Relaxed surfaces of LuBi (P-6m2)

Miller indices refer to the conventional cell with roughly a = 4.3 Å, c = 3.9 Å. A slab's termination, or an adsorbate's site, needn't be the most stable one. Unless it was free, the lattice is the bulk crystal's, which may come from another functional.

A (11-22) slab (11 Bi and 11 Lu atoms), relaxed in r2SCAN:
22
Lattice="5.7885 0 0 0 7.3928 0 0 0 29.656" pbc="T T F"
Bi 3.18 1.063 7.452
Lu 0.31 0.232 7.914
Bi 1.152 4.863 8.859
Lu 4.079 3.597 9.106
Lu 2.702 7.35 10.433
Bi 5.561 1.294 10.665
Lu 1.067 3.781 11.892
Bi 3.943 4.937 11.934
Bi 2.417 1.24 13.325
Lu 5.297 0.01 13.461
Lu 3.709 3.67 14.828
Bi 0.815 4.905 14.828
Lu 2.121 0.01 16.195
Bi 5.001 1.24 16.331
Bi 3.475 4.937 17.722
Lu 0.562 3.781 17.764
Bi 1.857 1.294 18.991
Lu 4.716 7.35 19.223
Lu 3.339 3.597 20.549
Bi 0.478 4.863 20.797
Lu 1.32 0.232 21.742
Bi 4.238 1.063 22.204

A (10-11) slab (6 Bi and 6 Lu atoms), relaxed in r2SCAN with the first 4 atoms held:
12
Lattice="4.2683 0 0 2.1341 5.3808 0 0 0 29.1184" pbc="T T F"
Bi 4.268 0.876 12.992
Lu 2.134 3.144 13.44
Bi 4.268 3.718 15.678
Lu 4.268 0.604 16.126
Bi 2.134 0.548 7.536
Lu 4.268 2.821 8.153
Bi 2.134 3.432 10.351
Lu 2.134 0.327 10.666
Bi 2.134 1.247 18.318
Lu 4.268 3.484 18.859
Lu 2.134 0.821 21.219
Bi 2.134 4.015 21.307

A (20-21) slab (9 Bi and 9 Lu atoms), relaxed in r2SCAN with the first 6 atoms held:
18
Lattice="4.2683 0 0 2.1341 8.6499 0 0 0 28.8861" pbc="T T F"
Lu 2.134 1.956 12.633
Bi 2.134 8.311 12.911
Lu 2.134 5.491 14.304
Bi 4.268 3.197 14.582
Lu 4.268 0.376 15.975
Bi 4.268 6.732 16.253
Bi 4.268 6.008 7.791
Lu 2.134 8.059 8.161
Bi 2.134 1.283 9.358
Lu 4.268 3.55 9.5
Lu 4.268 7.047 10.957
Bi 2.134 4.766 11.318
Bi 2.134 1.648 17.719
Lu 4.268 4.001 17.728
Lu 4.268 7.457 19.511
Bi 2.134 5.148 19.776
Lu 2.134 2.217 20.646
Bi 4.268 0.264 21.32

A (21-31) slab (12 Bi and 12 Lu atoms), relaxed in r2SCAN with the first 10 atoms held:
24
Lattice="5.7885 0 0 -2.0796 8.1005 0 0 0 30.8086" pbc="T T F"
Bi -0.759 7.134 12.663
Lu 1.068 2.162 12.883
Bi 3.962 1.599 13.979
Lu 3.709 4.727 14.198
Bi 0.815 4.165 15.295
Lu 0.562 7.293 15.514
Bi 3.456 6.73 16.61
Lu 5.283 1.758 16.83
Bi 2.388 1.195 17.926
Lu 2.135 4.323 18.145
Bi -0.596 6.059 7.639
Lu 2.293 6.39 8.653
Bi 4.409 1.328 9.503
Lu 1.462 0.229 9.688
Lu -0.693 4.857 10.433
Bi 2.209 4.327 11.061
Lu 2.153 7.445 11.85
Bi -0.787 3.91 18.977
Lu -1.088 6.993 19.639
Bi 1.855 6.465 20.459
Lu 3.47 1.616 20.882
Lu 0.358 3.951 21.796
Bi 0.606 1.011 21.926
Bi 3.204 4.54 22.539

A (30-31) slab (26 Bi and 26 Lu atoms), relaxed in r2SCAN with the first 24 atoms held:
52
Lattice="4.2683 0 0 0 24.5981 0 0 0 31.1048" pbc="T T F"
Lu 2.134 2.618 12.321
Lu 0 14.917 12.321
Bi 0 0.383 12.908
Bi 2.134 12.682 12.908
Lu 2.134 6.348 13.496
Lu 0 18.647 13.496
Bi 0 4.113 14.083
Bi 2.134 16.412 14.083
Lu 2.134 10.077 14.671
Lu 0 22.376 14.671
Bi 0 7.842 15.259
Bi 2.134 20.141 15.259
Lu 0 1.507 15.846
Lu 2.134 13.807 15.846
Bi 0 11.572 16.434
Bi 2.134 23.871 16.434
Lu 0 5.237 17.021
Lu 2.134 17.536 17.021
Bi 2.134 3.002 17.609
Bi 0 15.301 17.609
Lu 0 8.966 18.197
Lu 2.134 21.265 18.197
Bi 2.134 6.731 18.784
Bi 0 19.03 18.784
Bi 2.134 19.962 7.326
Lu 0 21.836 8.423
Bi 2.134 24.084 8.752
Bi 0 12.21 9.119
Bi 2.134 3.746 9.47
Lu 2.134 14.237 9.601
Lu 0 1.442 9.773
Bi 0 16.576 9.814
Lu 2.134 18.823 10.031
Lu 0 5.404 10.917
Bi 2.134 8.132 11.117
Bi 0 20.825 11.441
Lu 0 10.469 11.527
Lu 2.134 23.089 11.622
Bi 2.134 10.872 19.229
Lu 2.134 0.365 19.439
Lu 0 13.015 19.552
Bi 0 22.767 20.125
Lu 2.134 3.771 20.523
Lu 0 16.449 20.968
Bi 0 1.533 21.47
Bi 2.134 14.163 21.61
Lu 0 20.015 21.585
Lu 2.134 7.006 21.813
Lu 2.134 11.088 22.183
Bi 0 4.782 22.481
Bi 2.134 18.17 22.522
Bi 0 9.049 22.595
